Relaxed surfaces of Zr6P2O (C2/m)

Miller indices refer to the conventional cell with roughly a = 10.8 Å, b = 3.5 Å, c = 8.4 Å, beta = 92.0°. A slab's termination, or an adsorbate's site, needn't be the most stable one. Unless it was free, the lattice is the bulk crystal's, which may come from another functional.

A (310) slab (3 O, 6 P and 18 Zr atoms), relaxed in RPBE:
27
Lattice="7.6332 0 0 -0.2037 8.4207 0 0 0 21.3724" pbc="T T F"
P 1.775 2.145 7.45
Zr 7.205 3.732 7.84
Zr 7.132 0.598 7.974
Zr 4.442 2.266 8.049
O 4.845 0.059 8.159
P 0.232 6.422 8.308
Zr 2.492 4.796 8.363
Zr 2.451 8.066 8.476
Zr 5.188 6.381 8.792
P 6.781 2.24 9.96
Zr 1.87 2.252 10.151
Zr 4.765 0.549 10.608
O 2.475 0.06 10.686
Zr 4.687 3.758 10.688
Zr 0.06 4.783 10.684
Zr -0.019 7.992 10.764
Zr 2.876 6.289 11.222
P 5.599 6.301 11.413
Zr 7.192 2.159 12.58
Zr 2.295 0.474 12.897
Zr 2.254 3.744 13.009
P 4.514 2.118 13.065
O 0.105 0.061 13.214
Zr 0.305 6.275 13.323
Zr 5.248 7.942 13.398
Zr 5.174 4.808 13.532
P 2.972 6.396 13.922

A (310) slab with N added as an adsorbate (1 N, 3 O, 6 P and 18 Zr atoms), relaxed in RPBE with the first 14 atoms held:
28
Lattice="7.6332 0 0 -0.2037 8.4207 0 0 0 21.3724" pbc="T T F"
P 1.775 2.145 6.2
Zr 7.205 3.732 6.59
Zr 7.132 0.598 6.724
Zr 4.442 2.266 6.799
O 4.845 0.059 6.909
Zr 2.492 4.796 7.113
P 0.232 6.422 7.058
Zr 2.451 8.066 7.226
Zr 5.188 6.381 7.542
P 6.781 2.24 8.71
Zr 1.87 2.252 8.901
O 2.475 0.06 9.436
Zr 4.765 0.549 9.358
Zr 4.687 3.758 9.438
Zr 0.017 4.794 9.536
Zr -0.007 7.99 9.53
Zr 2.871 6.291 9.988
P 5.553 6.362 10.123
Zr 7.185 2.176 11.35
Zr 2.337 0.539 11.623
P 4.535 2.129 11.836
Zr 2.184 3.78 11.776
O 0.112 0.088 11.959
N -0.006 4.237 11.975
Zr 5.378 4.779 12.191
Zr 0.394 6.353 12.201
Zr 5.256 7.927 12.171
P 3.026 6.401 12.692

A (310) slab (4 O, 8 P and 24 Zr atoms), relaxed in r2SCAN:
36
Lattice="7.5704 0 0 -0.2068 8.3774 0 0 0 23.8676" pbc="T T F"
P 1.764 2.123 7.513
Zr 7.163 3.722 7.851
Zr 7.096 0.586 7.986
Zr 4.412 2.245 7.969
O 4.812 0.084 8.155
P 0.246 6.407 8.319
Zr 2.452 4.771 8.357
Zr 2.41 8.038 8.483
Zr 5.143 6.361 8.713
P 6.755 2.227 9.958
Zr 1.912 2.215 10.232
Zr 4.728 0.492 10.501
Zr 4.677 3.789 10.504
O 2.427 0.033 10.687
Zr 0.111 4.8 10.701
Zr -0.018 7.968 10.825
Zr 2.838 6.27 11.251
P 5.53 6.304 11.311
P 4.303 2.135 12.557
Zr 6.995 2.169 12.617
Zr 2.282 0.471 13.043
O 0.043 0.028 13.18
Zr 2.152 3.638 13.167
Zr 5.157 4.65 13.364
Zr 5.105 7.947 13.367
Zr 0.351 6.224 13.635
P 3.078 6.211 13.91
Zr 4.691 2.078 15.154
Zr 7.423 0.401 15.384
P 2.018 2.032 15.549
Zr 7.381 3.668 15.511
O 5.022 8.354 15.713
Zr 5.422 6.193 15.899
Zr 2.737 7.853 15.881
Zr 2.67 4.717 16.017
P 0.499 6.315 16.354

A (310) slab with H added as an adsorbate (1 H, 4 O, 8 P and 24 Zr atoms), relaxed in r2SCAN with the first 18 atoms held:
37
Lattice="7.5704 0 0 -0.2068 8.3774 0 0 0 23.8676" pbc="T T F"
P 1.764 2.123 6.263
Zr 7.163 3.722 6.601
Zr 7.096 0.586 6.736
Zr 4.412 2.245 6.719
O 4.812 0.084 6.905
Zr 2.452 4.771 7.107
P 0.246 6.407 7.069
Zr 2.41 8.038 7.233
Zr 5.143 6.361 7.463
P 6.755 2.227 8.708
Zr 1.912 2.215 8.982
Zr 4.728 0.492 9.251
Zr 4.677 3.789 9.254
O 2.427 0.033 9.437
Zr 0.111 4.8 9.451
Zr -0.018 7.968 9.575
Zr 2.838 6.27 10.001
P 5.53 6.304 10.061
P 4.297 2.134 11.305
Zr 6.994 2.169 11.375
Zr 2.275 0.463 11.793
O 0.033 0.019 11.939
Zr 2.154 3.644 11.903
Zr 5.141 4.658 12.121
Zr 5.092 7.948 12.118
Zr 0.338 6.21 12.355
P 3.058 6.231 12.657
Zr 4.664 2.068 13.905
Zr 7.403 0.383 14.143
P 1.981 2.028 14.272
Zr 7.355 3.66 14.282
O 5.008 8.371 14.466
Zr 5.389 6.201 14.655
Zr 2.692 7.86 14.67
Zr 2.676 4.684 14.75
P 0.449 6.273 15.079
H 3.563 6.288 15.727

A (310) slab with H added as an adsorbate (1 H, 4 O, 8 P and 24 Zr atoms), relaxed in r2SCAN with the first 18 atoms held:
37
Lattice="7.5704 0 0 -0.2068 8.3774 0 0 0 23.8676" pbc="T T F"
P 1.764 2.123 6.263
Zr 7.163 3.722 6.601
Zr 7.096 0.586 6.736
Zr 4.412 2.245 6.719
O 4.812 0.084 6.905
Zr 2.452 4.771 7.107
P 0.246 6.407 7.069
Zr 2.41 8.038 7.233
Zr 5.143 6.361 7.463
P 6.755 2.227 8.708
Zr 1.912 2.215 8.982
Zr 4.728 0.492 9.251
Zr 4.677 3.789 9.254
O 2.427 0.033 9.437
Zr 0.111 4.8 9.451
Zr -0.018 7.968 9.575
Zr 2.838 6.27 10.001
P 5.53 6.304 10.061
P 4.302 2.134 11.318
Zr 7 2.171 11.374
Zr 2.274 0.462 11.792
O 0.04 0.025 11.948
Zr 2.151 3.638 11.913
Zr 5.145 4.658 12.121
Zr 5.104 7.954 12.127
Zr 0.331 6.203 12.336
P 3.053 6.225 12.644
Zr 4.695 2.078 13.922
Zr 7.422 0.423 14.144
P 2.026 2.037 14.299
Zr 7.392 3.682 14.28
O 4.98 8.309 14.437
Zr 2.721 7.856 14.622
Zr 2.686 4.722 14.75
Zr 5.432 6.195 14.651
H 6.477 2.044 15.089
P 0.502 6.321 15.063
